Relaxed surfaces of VSbO5 (P21)

Miller indices refer to the conventional cell with roughly a = 13.4 Å, b = 5.3 Å, c = 13.4 Å, beta = 119.7°. A slab's termination, or an adsorbate's site, needn't be the most stable one. Unless it was free, the lattice is the bulk crystal's, which may come from another functional.

A (10-1) slab (80 O, 16 Sb and 16 V atoms), relaxed in r2SCAN+rVV10+U with the first 64 atoms held:
112
Lattice="10.5102 0 0 0 13.4853 0 0 0 27.3051" pbc="T T F"
O 1.799 13.343 9.043
O 7.054 13.343 9.043
O 1.61 6.312 9.405
O 6.865 6.312 9.405
O 4.238 7.174 9.554
O 9.493 7.174 9.554
O 4.426 0.143 9.917
O 9.681 0.143 9.917
Sb 2.532 7.816 10.121
Sb 7.787 7.816 10.121
Sb 2.758 1.052 10.18
Sb 8.013 1.052 10.18
O 0.41 11.212 10.323
O 5.665 11.212 10.323
O 4.93 4.604 10.497
O 10.185 4.604 10.497
O 1.173 2.227 10.565
O 6.428 2.227 10.565
O 3.518 9.394 10.846
O 8.773 9.394 10.846
O 0.933 8.616 10.977
O 6.188 8.616 10.977
V 5.106 9.891 11.247
V 10.361 9.891 11.247
O 3.775 2.294 11.378
O 9.03 2.294 11.378
V 0 3.154 11.351
V 5.255 3.154 11.351
O 2.401 0.021 11.808
O 7.656 0.021 11.808
O 2.654 6.83 11.844
O 7.909 6.83 11.844
O 0.562 3.473 12.938
O 5.817 3.473 12.938
O 5.048 10.274 12.897
O 10.303 10.274 12.897
O 4.479 5.781 13.537
O 9.734 5.781 13.537
V 2.953 6.554 13.484
V 8.208 6.554 13.484
V 2.717 13.243 13.473
V 7.973 13.243 13.473
O 4.325 12.746 13.809
O 9.58 12.746 13.809
O 1.667 11.992 13.882
O 6.922 11.992 13.882
O 1.783 5.592 14.246
O 7.038 5.592 14.246
O 3.055 8.052 14.298
O 8.31 8.052 14.298
O 2.375 1.157 14.379
O 7.63 1.157 14.379
Sb 0.191 4.446 14.628
Sb 5.446 4.446 14.628
Sb 0.027 11.177 14.631
Sb 5.282 11.177 14.631
O 3.794 3.473 14.79
O 9.049 3.473 14.79
O 0.975 9.623 15.226
O 6.23 9.623 15.226
O 3.603 10.627 15.349
O 8.858 10.627 15.349
O 1.167 3.292 15.785
O 6.422 3.292 15.785
O 2.642 3.133 6.199
O 7.897 3.136 6.197
O 2.958 9.997 6.158
O 8.213 9.996 6.157
O 1.028 11.4 7.444
O 6.284 11.4 7.444
V 2.533 10.415 7.608
V 7.789 10.415 7.608
V 2.604 3.669 7.673
V 7.855 3.666 7.673
O 3.699 5.086 7.79
O 8.951 5.083 7.795
O 0.941 4.247 7.957
O 6.192 4.242 7.96
O 3.754 11.46 8.335
O 9.009 11.461 8.334
O 2.228 8.947 8.554
O 7.484 8.948 8.554
O 3.094 2.352 8.746
O 8.35 2.352 8.746
Sb 0.13 12.372 8.838
Sb 5.386 12.372 8.838
Sb 5.166 5.605 8.893
Sb 10.421 5.605 8.893
Sb 2.787 2.254 15.884
Sb 8.042 2.254 15.884
Sb 2.682 9.022 15.897
Sb 7.937 9.023 15.896
O 5.034 5.666 16.119
O 10.289 5.666 16.119
O 0.414 12.273 16.204
O 5.669 12.274 16.203
O 4.421 1.382 16.387
O 9.676 1.381 16.386
O 1.707 7.729 16.938
O 6.962 7.729 16.937
O 4.202 8.436 16.908
O 9.456 8.436 16.907
V 0.327 0.288 17.132
V 5.581 0.288 17.134
O 1.891 1.183 17.213
O 7.144 1.182 17.212
V 0.059 7.067 17.154
V 5.314 7.067 17.154
O 5.208 6.595 18.646
O 10.463 6.597 18.648
O 5.173 13.428 18.609
O 10.428 13.43 18.606

A (10-1) slab (80 O, 16 Sb and 16 V atoms), relaxed in r2SCAN+rVV10+U with the first 30 atoms held:
112
Lattice="10.5102 0 0 0 13.4853 0 0 0 27.3051" pbc="T T F"
O 2.642 3.133 6.199
O 7.897 3.136 6.197
O 2.958 9.997 6.158
O 8.213 9.996 6.157
O 1.028 11.4 7.444
O 6.284 11.4 7.444
V 2.533 10.415 7.608
V 7.789 10.415 7.608
V 2.604 3.669 7.673
V 7.855 3.666 7.673
O 3.699 5.086 7.79
O 8.951 5.083 7.795
O 0.941 4.247 7.957
O 6.192 4.242 7.96
O 3.754 11.46 8.335
O 9.009 11.461 8.334
O 2.228 8.947 8.554
O 7.484 8.948 8.554
O 3.094 2.352 8.746
O 8.35 2.352 8.746
Sb 0.13 12.372 8.838
Sb 5.386 12.372 8.838
Sb 5.166 5.605 8.893
Sb 10.421 5.605 8.893
O 1.799 13.343 9.043
O 7.054 13.343 9.043
O 1.61 6.312 9.405
O 6.865 6.312 9.405
O 4.238 7.174 9.554
O 9.493 7.174 9.554
O 4.508 0.337 9.644
O 9.763 0.336 9.646
Sb 2.787 1.075 10.139
Sb 8.042 1.075 10.139
Sb 2.52 7.858 10.101
Sb 7.775 7.859 10.101
O 0.344 11.247 10.428
O 5.599 11.247 10.429
O 4.929 4.518 10.506
O 10.186 4.517 10.505
O 1.209 2.163 10.701
O 6.465 2.164 10.701
O 3.532 9.373 10.934
O 8.788 9.373 10.934
O 0.937 8.636 11.055
O 6.192 8.636 11.055
V 0.013 3.097 11.431
V 5.268 3.097 11.43
V 5.1 9.885 11.365
V 10.355 9.885 11.365
O 3.821 2.191 11.478
O 9.076 2.191 11.478
O 2.602 13.313 11.664
O 7.856 13.314 11.665
O 2.646 6.81 11.782
O 7.9 6.809 11.781
O 0.571 3.447 13.01
O 5.826 3.446 13.01
O 5.038 10.229 13.028
O 10.293 10.229 13.028
O 4.489 5.705 13.38
O 9.743 5.705 13.38
V 3.004 6.531 13.4
V 8.259 6.531 13.4
V 2.767 13.139 13.358
V 8.022 13.139 13.358
O 1.713 11.905 13.773
O 6.968 11.905 13.773
O 4.351 12.715 13.824
O 9.606 12.715 13.825
O 2.282 1.112 14.162
O 7.537 1.111 14.163
O 1.799 5.652 14.179
O 7.054 5.652 14.179
O 3.241 8.051 14.202
O 8.495 8.051 14.202
Sb 0.198 4.523 14.655
Sb 5.454 4.523 14.655
Sb 0.1 11.202 14.74
Sb 5.355 11.202 14.74
O 3.761 3.59 14.848
O 9.017 3.589 14.848
O 1.094 9.672 15.354
O 6.349 9.672 15.354
O 3.652 10.653 15.488
O 8.907 10.653 15.487
Sb 2.766 2.21 15.687
Sb 8.021 2.21 15.687
O 1.251 3.397 15.792
O 6.506 3.397 15.793
Sb 2.809 8.964 15.844
Sb 8.064 8.964 15.844
O 4.427 1.318 16.118
O 9.682 1.318 16.119
O 5.001 5.761 16.063
O 10.255 5.761 16.063
O 0.532 12.304 16.249
O 5.787 12.305 16.248
O 1.834 7.619 16.816
O 7.089 7.619 16.817
O 4.292 8.45 16.955
O 9.547 8.451 16.955
V 0.327 0.381 17.052
V 5.582 0.381 17.052
O 1.915 1.22 17.098
O 7.169 1.22 17.098
V 0.162 7.093 17.145
V 5.417 7.093 17.145
O 5.101 0.162 18.528
O 10.357 0.162 18.528
O 0.117 6.59 18.63
O 5.372 6.59 18.63

A (10-1) slab with H2O added as an adsorbate (2 H, 81 O, 16 Sb and 16 V atoms), relaxed in r2SCAN+rVV10+U with the first 30 atoms held:
115
Lattice="10.5102 0 0 0 13.4853 0 0 0 27.3051" pbc="T T F"
O 2.642 3.133 6.199
O 7.897 3.136 6.197
O 2.958 9.997 6.158
O 8.213 9.996 6.157
O 1.028 11.4 7.444
O 6.284 11.4 7.444
V 2.533 10.415 7.608
V 7.789 10.415 7.608
V 2.604 3.669 7.673
V 7.855 3.666 7.673
O 3.699 5.086 7.79
O 8.951 5.083 7.795
O 0.941 4.247 7.957
O 6.192 4.242 7.96
O 3.754 11.46 8.335
O 9.009 11.461 8.334
O 2.228 8.947 8.554
O 7.484 8.948 8.554
O 3.094 2.352 8.746
O 8.35 2.352 8.746
Sb 0.13 12.372 8.838
Sb 5.386 12.372 8.838
Sb 5.166 5.605 8.893
Sb 10.421 5.605 8.893
O 1.799 13.343 9.043
O 7.054 13.343 9.043
O 1.61 6.312 9.405
O 6.865 6.312 9.405
O 4.238 7.174 9.554
O 9.493 7.174 9.554
O 9.756 0.333 9.645
O 4.514 0.335 9.658
Sb 2.789 1.073 10.131
Sb 8.035 1.078 10.143
Sb 2.522 7.859 10.123
Sb 7.775 7.855 10.095
O 5.642 11.244 10.414
O 0.333 11.253 10.435
O 4.929 4.518 10.513
O 10.154 4.514 10.49
O 1.198 2.159 10.649
O 6.474 2.176 10.759
O 3.538 9.42 10.862
O 8.779 9.37 10.94
O 0.922 8.65 11.052
O 6.192 8.606 11.051
V 5.107 9.876 11.324
V 0.015 3.09 11.395
V 10.342 9.892 11.368
O 3.806 2.192 11.472
O 9.083 2.176 11.485
V 5.249 3.107 11.457
O 2.583 13.311 11.651
O 7.845 13.298 11.654
O 7.925 6.763 11.751
O 2.712 6.957 11.882
O 0.639 3.477 12.935
O 5.014 10.202 12.981
O 10.26 10.244 13.036
O 5.708 3.476 13.062
V 2.783 13.135 13.337
V 7.999 13.102 13.343
O 9.778 5.753 13.433
V 8.27 6.529 13.375
V 2.982 6.649 13.541
O 4.48 5.816 13.573
O 6.973 11.835 13.734
O 1.725 11.9 13.773
O 4.369 12.7 13.762
O 9.599 12.727 13.814
O 2.346 1.127 14.129
O 8.415 8.086 14.132
O 7.497 1.056 14.161
O 7.103 5.616 14.156
O 1.771 5.671 14.211
O 3.134 8.073 14.463
Sb 0.217 4.462 14.61
O 9.054 3.46 14.652
Sb 5.483 4.568 14.73
Sb 0.105 11.238 14.718
Sb 5.324 11.162 14.691
O 3.786 3.714 15.115
O 1.025 9.636 15.342
O 6.302 9.606 15.286
O 3.653 10.629 15.431
O 8.908 10.687 15.532
Sb 8.05 2.182 15.648
Sb 2.816 2.188 15.69
O 1.25 3.299 15.715
O 6.574 3.399 15.794
Sb 8.039 9.009 15.773
O 4.478 1.257 16.009
H 0.06 8.955 16.03
O 9.708 1.341 16.169
O 10.198 5.481 16.18
O 5.291 5.801 16.2
Sb 2.773 9.08 16.182
O 5.827 12.244 16.196
O 0.535 12.336 16.221
O 9.802 8.393 16.544
O 1.792 7.417 16.752
V 5.611 0.329 16.982
O 7.188 1.174 17.046
O 7.286 7.808 17.033
O 4.365 8.364 17.049
V 0.372 0.391 17.069
O 1.977 1.208 17.112
V 0.209 6.863 17.129
V 5.59 7.148 17.274
O 2.17 10.009 17.753
O 5.102 0.127 18.452
O 10.419 0.146 18.545
H 2.72 9.78 18.514
O 0.009 6.584 18.661
O 5.533 6.644 18.76

A (10-1) slab with H2O added as an adsorbate (2 H, 81 O, 16 Sb and 16 V atoms), relaxed in r2SCAN+rVV10+U with the first 30 atoms held:
115
Lattice="10.5102 0 0 0 13.4853 0 0 0 27.3051" pbc="T T F"
O 2.642 3.133 6.199
O 7.897 3.136 6.197
O 2.958 9.997 6.158
O 8.213 9.996 6.157
O 1.028 11.4 7.444
O 6.284 11.4 7.444
V 2.533 10.415 7.608
V 7.789 10.415 7.608
V 2.604 3.669 7.673
V 7.855 3.666 7.673
O 3.699 5.086 7.79
O 8.951 5.083 7.795
O 0.941 4.247 7.957
O 6.192 4.242 7.96
O 3.754 11.46 8.335
O 9.009 11.461 8.334
O 2.228 8.947 8.554
O 7.484 8.948 8.554
O 3.094 2.352 8.746
O 8.35 2.352 8.746
Sb 0.13 12.372 8.838
Sb 5.386 12.372 8.838
Sb 5.166 5.605 8.893
Sb 10.421 5.605 8.893
O 1.799 13.343 9.043
O 7.054 13.343 9.043
O 1.61 6.312 9.405
O 6.865 6.312 9.405
O 4.238 7.174 9.554
O 9.493 7.174 9.554
O 4.512 0.339 9.645
O 9.765 0.341 9.641
Sb 2.788 1.074 10.135
Sb 8.044 1.075 10.142
Sb 2.519 7.86 10.111
Sb 7.773 7.856 10.096
O 0.352 11.25 10.421
O 5.619 11.252 10.427
O 4.936 4.511 10.506
O 10.186 4.517 10.504
O 1.211 2.16 10.697
O 6.472 2.156 10.731
O 3.53 9.401 10.898
O 8.773 9.384 10.906
O 6.181 8.622 11.033
O 0.925 8.644 11.055
V 5.101 9.88 11.34
V 10.337 9.891 11.343
V 0.019 3.097 11.429
V 5.264 3.095 11.442
O 3.818 2.184 11.479
O 9.081 2.192 11.48
O 2.597 13.297 11.65
O 7.897 13.305 11.674
O 7.905 6.823 11.787
O 2.669 6.891 11.832
O 0.591 3.45 13.003
O 5.788 3.451 13.031
O 5.043 10.194 13.007
O 10.219 10.273 12.993
V 2.771 13.13 13.339
O 4.474 5.724 13.424
O 9.734 5.687 13.381
V 8.26 6.529 13.403
V 8.023 13.118 13.367
V 2.998 6.58 13.463
O 6.976 11.867 13.746
O 1.69 11.929 13.783
O 4.354 12.691 13.79
O 9.602 12.726 13.896
O 2.312 1.127 14.122
O 7.497 1.076 14.174
O 7.062 5.642 14.183
O 1.778 5.664 14.194
O 8.495 8.04 14.221
O 3.25 8.034 14.34
Sb 0.2 4.511 14.652
Sb 5.453 4.545 14.678
Sb 0.086 11.167 14.72
Sb 5.351 11.167 14.707
O 9.041 3.509 14.806
O 3.756 3.63 14.92
O 1.076 9.605 15.202
O 6.346 9.652 15.355
O 3.664 10.642 15.457
O 8.901 10.654 15.516
Sb 2.766 2.201 15.665
Sb 8.011 2.185 15.681
O 1.231 3.353 15.788
O 6.515 3.394 15.792
Sb 8.064 8.957 15.862
Sb 2.747 9.017 15.976
O 9.653 1.223 16.125
O 4.423 1.301 16.097
O 10.192 5.685 16.088
O 5.043 5.788 16.096
O 5.795 12.299 16.203
O 0.597 12.166 16.325
O 1.794 7.527 16.758
O 7.085 7.667 16.897
O 9.572 8.433 16.937
V 0.331 0.319 17.032
V 5.575 0.356 17.023
O 1.911 1.15 17.041
O 7.154 1.21 17.104
V 0.145 7.038 17.139
O 4.256 8.46 17.052
V 5.407 7.121 17.192
H 1.565 10.992 17.343
O 2.107 10.232 17.673
H 2.844 10.579 18.197
O 5.063 0.092 18.487
O 10.42 0.125 18.531
O 0.109 6.564 18.638
O 5.368 6.594 18.671

A (10-1) slab with H2O added as an adsorbate (2 H, 81 O, 16 Sb and 16 V atoms), relaxed in r2SCAN+rVV10+U with the first 30 atoms held:
115
Lattice="10.5102 0 0 0 13.4853 0 0 0 27.3051" pbc="T T F"
O 5.208 6.595 6.159
O 10.463 6.597 6.157
O 5.173 13.428 6.197
O 10.428 13.43 6.199
O 1.891 1.183 7.592
O 7.144 1.182 7.593
V 0.327 0.288 7.673
V 5.581 0.288 7.671
V 0.059 7.067 7.651
V 5.314 7.067 7.651
O 1.707 7.729 7.867
O 6.962 7.729 7.868
O 4.202 8.436 7.897
O 9.456 8.436 7.898
O 4.421 1.382 8.418
O 9.676 1.381 8.419
O 0.414 12.273 8.601
O 5.669 12.274 8.602
O 5.034 5.666 8.687
O 10.289 5.666 8.686
Sb 2.787 2.254 8.921
Sb 8.042 2.254 8.921
Sb 2.682 9.022 8.908
Sb 7.937 9.023 8.909
O 1.167 3.292 9.02
O 6.422 3.292 9.02
O 3.603 10.627 9.456
O 8.858 10.627 9.456
O 0.975 9.623 9.579
O 6.23 9.623 9.579
O 3.725 3.598 9.863
O 8.984 3.592 9.871
Sb 5.437 4.482 10.14
Sb 0.18 4.49 10.154
Sb 0.04 11.209 10.153
Sb 5.292 11.207 10.158
O 2.36 1.1 10.459
O 7.613 1.091 10.45
O 3.134 7.996 10.493
O 8.338 8.005 10.526
O 1.754 5.605 10.7
O 7.016 5.582 10.686
O 1.655 11.947 11.052
O 6.905 11.94 11.061
O 4.301 12.705 11.098
O 9.558 12.698 11.096
O 4.457 5.692 11.363
O 9.691 5.726 11.358
V 2.983 6.538 11.392
V 8.202 6.537 11.417
V 2.7 13.209 11.435
V 7.957 13.204 11.429
O 0.477 3.444 11.81
O 5.754 3.37 11.759
O 4.962 10.171 11.827
O 10.245 10.158 11.805
O 2.789 6.918 13.021
O 2.395 0.016 13.098
O 7.664 0.028 13.087
O 7.934 6.826 13.068
O 3.714 2.275 13.325
V 5.178 3.143 13.349
O 8.962 2.308 13.355
V 10.424 3.192 13.414
V 10.354 9.849 13.458
V 5.093 9.853 13.481
O 0.952 8.621 13.776
O 6.182 8.603 13.771
O 8.79 9.388 13.936
O 3.533 9.428 14.031
O 1.099 2.283 14.189
O 6.341 2.271 14.181
O 4.854 4.652 14.156
O 10.088 4.626 14.301
O 0.429 11.279 14.254
O 5.712 11.264 14.279
Sb 2.69 1.178 14.682
Sb 7.953 1.18 14.682
Sb 2.532 7.853 14.758
Sb 7.776 7.862 14.766
O 4.371 0.286 15.042
O 9.651 0.324 15.028
O 1.586 6.289 15.294
O 9.486 7.244 15.396
O 4.251 7.253 15.419
O 6.805 6.406 15.549
O 1.661 0.027 15.835
O 6.908 0.024 15.809
Sb 5.108 5.581 15.834
Sb 0.101 12.381 15.801
Sb 5.353 12.366 15.825
O 3.104 2.488 16.026
Sb 10.416 5.647 15.974
O 8.315 2.473 16.056
O 7.437 9.029 16.269
O 3.711 11.386 16.263
O 8.959 11.476 16.272
O 2.092 8.86 16.376
O 0.892 4.196 16.799
O 6.104 4.207 16.757
O 3.656 5.136 17.007
O 8.91 5.105 17.049
V 2.5 10.46 17.123
V 7.766 10.523 17.14
V 2.557 3.736 17.153
V 7.779 3.744 17.152
O 0.969 11.375 17.198
O 6.219 11.434 17.266
H 1.032 7.647 17.373
O 0.478 6.895 17.689
H 10.236 7.251 18.183
O 2.599 3.182 18.623
O 7.774 3.202 18.627
O 2.933 10.193 18.606
O 8.268 10.17 18.589

A (10-1) slab with H2O added as an adsorbate (2 H, 81 O, 16 Sb and 16 V atoms), relaxed in r2SCAN+rVV10+U with the first 30 atoms held:
115
Lattice="10.5102 0 0 0 13.4853 0 0 0 27.3051" pbc="T T F"
O 5.208 6.595 6.159
O 10.463 6.597 6.157
O 5.173 13.428 6.197
O 10.428 13.43 6.199
O 1.891 1.183 7.592
O 7.144 1.182 7.593
V 0.327 0.288 7.673
V 5.581 0.288 7.671
V 0.059 7.067 7.651
V 5.314 7.067 7.651
O 1.707 7.729 7.867
O 6.962 7.729 7.868
O 4.202 8.436 7.897
O 9.456 8.436 7.898
O 4.421 1.382 8.418
O 9.676 1.381 8.419
O 0.414 12.273 8.601
O 5.669 12.274 8.602
O 5.034 5.666 8.687
O 10.289 5.666 8.686
Sb 2.787 2.254 8.921
Sb 8.042 2.254 8.921
Sb 2.682 9.022 8.908
Sb 7.937 9.023 8.909
O 1.167 3.292 9.02
O 6.422 3.292 9.02
O 3.603 10.627 9.456
O 8.858 10.627 9.456
O 0.975 9.623 9.579
O 6.23 9.623 9.579
O 3.725 3.604 9.856
O 8.973 3.601 9.863
Sb 0.173 4.49 10.137
Sb 5.436 4.486 10.145
Sb 5.293 11.201 10.146
Sb 0.042 11.213 10.17
O 7.574 1.081 10.411
O 2.394 1.12 10.492
O 3.102 7.988 10.508
O 8.353 7.991 10.52
O 1.736 5.594 10.716
O 6.994 5.601 10.743
O 6.929 11.903 11.017
O 1.676 11.98 11.033
O 4.329 12.705 11.08
O 9.557 12.735 11.08
O 4.428 5.685 11.368
O 9.676 5.688 11.375
V 2.954 6.534 11.42
V 8.21 6.545 11.446
V 2.738 13.212 11.446
V 7.937 13.196 11.38
O 0.492 3.361 11.728
O 5.763 3.364 11.761
O 4.983 10.151 11.8
O 10.277 10.261 11.879
O 7.514 0.074 12.994
O 2.72 6.866 13.06
O 7.987 6.879 13.099
O 2.515 13.414 13.144
O 3.759 2.219 13.308
O 8.923 2.336 13.316
V 10.434 3.123 13.315
V 5.197 3.128 13.351
V 5.099 9.883 13.462
V 10.39 9.906 13.543
O 0.946 8.613 13.786
O 6.221 8.675 13.82
O 3.549 9.403 13.959
O 8.824 9.419 14.016
O 1.062 2.16 14.057
O 4.823 4.638 14.131
O 6.394 2.325 14.221
O 10.22 4.617 14.178
O 5.62 11.363 14.207
O 0.47 11.239 14.447
Sb 7.957 1.117 14.601
O 9.596 0.123 14.721
Sb 2.696 1.164 14.679
Sb 2.526 7.888 14.781
Sb 7.792 7.905 14.815
O 4.388 0.476 15.301
O 4.246 7.225 15.384
O 1.597 6.364 15.494
O 6.812 6.404 15.521
O 9.511 7.242 15.461
O 2.937 2.709 15.831
Sb 5.127 5.571 15.8
Sb 10.398 5.589 15.835
Sb 5.325 12.393 15.816
O 6.925 13.47 15.754
O 1.599 0.141 15.858
Sb 0.026 12.477 15.943
O 8.455 2.231 16.137
O 3.647 11.486 16.171
O 2.177 8.994 16.311
O 8.925 11.439 16.307
O 7.436 8.982 16.363
O 6.149 4.104 16.593
O 8.864 4.995 16.832
O 0.855 4.336 16.949
H 9.387 1.119 17.134
V 7.784 3.633 17.057
V 2.554 3.803 17.129
O 3.765 5.118 17.078
V 2.497 10.545 17.115
V 7.73 10.529 17.184
O 6.163 11.431 17.238
O 0.982 11.475 17.286
O 9.87 0.335 17.514
H 0.078 0.658 18.078
O 2.61 3.046 18.508
O 7.799 3.22 18.575
O 3.046 10.277 18.56
O 8.183 10.266 18.664

A (10-1) slab with H2O added as an adsorbate (2 H, 81 O, 16 Sb and 16 V atoms), relaxed in r2SCAN+rVV10+U with the first 30 atoms held:
115
Lattice="10.5102 0 0 0 13.4853 0 0 0 27.3051" pbc="T T F"
O 2.642 3.133 6.199
O 7.897 3.136 6.197
O 2.958 9.997 6.158
O 8.213 9.996 6.157
O 1.028 11.4 7.444
O 6.284 11.4 7.444
V 2.533 10.415 7.608
V 7.789 10.415 7.608
V 2.604 3.669 7.673
V 7.855 3.666 7.673
O 3.699 5.086 7.79
O 8.951 5.083 7.795
O 0.941 4.247 7.957
O 6.192 4.242 7.96
O 3.754 11.46 8.335
O 9.009 11.461 8.334
O 2.228 8.947 8.554
O 7.484 8.948 8.554
O 3.094 2.352 8.746
O 8.35 2.352 8.746
Sb 0.13 12.372 8.838
Sb 5.386 12.372 8.838
Sb 5.166 5.605 8.893
Sb 10.421 5.605 8.893
O 1.799 13.343 9.043
O 7.054 13.343 9.043
O 1.61 6.312 9.405
O 6.865 6.312 9.405
O 4.238 7.174 9.554
O 9.493 7.174 9.554
O 4.499 0.322 9.668
O 9.763 0.329 9.659
Sb 8.041 1.073 10.135
Sb 2.523 7.857 10.099
Sb 7.774 7.858 10.105
Sb 2.78 1.079 10.152
O 0.356 11.226 10.412
O 5.596 11.243 10.431
O 4.904 4.527 10.493
O 10.172 4.524 10.509
O 1.203 2.185 10.691
O 6.454 2.164 10.659
O 3.54 9.364 10.946
O 8.796 9.359 10.945
O 0.954 8.619 11.081
O 6.198 8.643 11.068
V 5.277 3.107 11.401
V 10.508 3.099 11.428
V 5.102 9.889 11.381
V 10.367 9.877 11.365
O 3.83 2.212 11.478
O 9.062 2.186 11.473
O 2.684 6.76 11.75
O 7.831 13.304 11.653
O 2.578 13.381 11.717
O 7.882 6.794 11.79
O 5.913 3.53 12.933
O 0.524 3.429 13.019
O 5.038 10.236 13.049
O 10.308 10.258 13.015
V 8.011 13.155 13.347
O 9.743 5.702 13.376
V 8.26 6.531 13.406
V 3.002 6.55 13.383
V 2.757 13.199 13.42
O 4.546 5.838 13.484
O 1.704 11.945 13.813
O 6.947 11.949 13.814
O 9.593 12.729 13.812
O 4.341 12.722 13.865
O 7.573 1.16 14.113
O 1.832 5.618 14.143
O 3.073 8.106 14.138
O 7.06 5.684 14.244
O 8.526 8.065 14.174
O 2.317 1.134 14.27
O 3.813 3.507 14.64
Sb 5.474 4.496 14.608
Sb 0.215 4.534 14.656
Sb 0.087 11.232 14.739
Sb 5.336 11.216 14.763
O 9.012 3.682 14.957
O 1.039 9.681 15.364
O 6.344 9.683 15.364
O 3.639 10.649 15.537
O 8.892 10.655 15.459
Sb 8.054 2.208 15.67
O 6.501 3.344 15.747
Sb 2.853 2.316 15.792
O 1.276 3.434 15.782
Sb 2.758 8.978 15.825
Sb 8.054 8.964 15.812
O 4.487 1.27 16.05
O 10.342 5.876 16.007
O 9.731 1.336 16.054
O 4.959 5.488 16.232
O 0.504 12.305 16.274
O 5.766 12.251 16.324
O 7.068 7.519 16.659
O 4.323 8.299 16.73
V 0.359 0.413 17.03
V 5.603 0.381 17.034
O 1.817 7.749 16.965
O 9.469 8.471 17.015
O 1.95 1.224 17.103
O 7.212 1.191 17.062
H 4.106 4.312 17.132
V 5.434 7 17.089
V 0.14 7.149 17.172
O 3.509 3.567 17.434
H 3.909 3.108 18.187
O 10.354 0.238 18.503
O 5.075 0.311 18.518
O 0.061 6.565 18.626
O 5.376 6.673 18.627

A (10-1) slab with NH3 added as an adsorbate (3 H, 1 N, 80 O, 16 Sb and 16 V atoms), relaxed in r2SCAN+rVV10+U with the first 30 atoms held:
116
Lattice="10.5102 0 0 0 13.4853 0 0 0 27.3051" pbc="T T F"
O 2.642 3.133 6.199
O 7.897 3.136 6.197
O 2.958 9.997 6.158
O 8.213 9.996 6.157
O 1.028 11.4 7.444
O 6.284 11.4 7.444
V 2.533 10.415 7.608
V 7.789 10.415 7.608
V 2.604 3.669 7.673
V 7.855 3.666 7.673
O 3.699 5.086 7.79
O 8.951 5.083 7.795
O 0.941 4.247 7.957
O 6.192 4.242 7.96
O 3.754 11.46 8.335
O 9.009 11.461 8.334
O 2.228 8.947 8.554
O 7.484 8.948 8.554
O 3.094 2.352 8.746
O 8.35 2.352 8.746
Sb 0.13 12.372 8.838
Sb 5.386 12.372 8.838
Sb 5.166 5.605 8.893
Sb 10.421 5.605 8.893
O 1.799 13.343 9.043
O 7.054 13.343 9.043
O 1.61 6.312 9.405
O 6.865 6.312 9.405
O 4.238 7.174 9.554
O 9.493 7.174 9.554
O 4.513 0.337 9.651
O 9.755 0.326 9.66
Sb 2.788 1.074 10.133
Sb 8.033 1.08 10.141
Sb 2.525 7.861 10.125
Sb 7.774 7.852 10.094
O 5.639 11.246 10.421
O 0.338 11.254 10.432
O 4.917 4.518 10.507
O 10.156 4.507 10.486
O 1.204 2.155 10.677
O 6.47 2.181 10.732
O 3.543 9.423 10.87
O 8.774 9.374 10.926
O 6.194 8.605 11.05
O 0.916 8.652 11.042
V 5.114 9.876 11.336
V 0.011 3.092 11.406
V 5.25 3.105 11.443
V 10.336 9.893 11.355
O 3.811 2.183 11.478
O 9.079 2.174 11.489
O 2.599 13.294 11.648
O 7.933 6.74 11.733
O 7.813 13.309 11.658
O 2.703 6.992 11.899
O 0.608 3.504 12.949
O 5.745 3.475 13.036
O 5.041 10.185 13.001
O 10.238 10.251 13.023
V 2.785 13.111 13.333
V 7.979 13.121 13.343
V 8.254 6.543 13.368
O 4.48 5.803 13.524
O 9.778 5.8 13.477
V 2.997 6.662 13.551
O 6.979 11.839 13.743
O 1.721 11.873 13.768
O 4.365 12.677 13.774
O 9.595 12.767 13.801
O 2.338 1.1 14.123
O 8.336 8.125 14.071
O 7.473 1.068 14.167
O 7.093 5.626 14.158
O 1.783 5.683 14.214
O 3.2 8.067 14.502
Sb 0.216 4.493 14.637
O 9.051 3.482 14.681
Sb 5.473 4.565 14.697
Sb 5.34 11.148 14.715
Sb 0.069 11.267 14.683
O 3.775 3.68 15.01
O 1.065 9.65 15.285
O 6.326 9.631 15.376
O 3.682 10.606 15.482
O 8.917 10.683 15.518
Sb 8.036 2.199 15.648
Sb 2.811 2.186 15.664
O 1.246 3.289 15.707
O 6.549 3.4 15.781
Sb 8.072 8.974 15.779
H 0.346 9.102 15.77
O 4.472 1.276 16.029
O 9.69 1.307 16.128
O 10.223 5.47 16.225
O 5.217 5.779 16.164
O 0.566 12.303 16.22
O 5.835 12.285 16.188
Sb 2.853 9.019 16.26
O 9.784 8.347 16.469
O 1.835 7.374 16.699
V 0.361 0.386 17.035
V 5.615 0.351 16.994
O 7.286 7.722 16.984
O 1.966 1.188 17.076
O 7.19 1.206 17.067
V 0.209 6.924 17.106
O 4.414 8.32 17.168
V 5.623 7.065 17.286
H 1.947 10.92 17.644
N 2.08 9.934 17.851
O 5.098 0.125 18.459
O 10.423 0.146 18.519
O 0.002 6.704 18.648
H 2.712 9.851 18.643
O 5.629 6.501 18.752
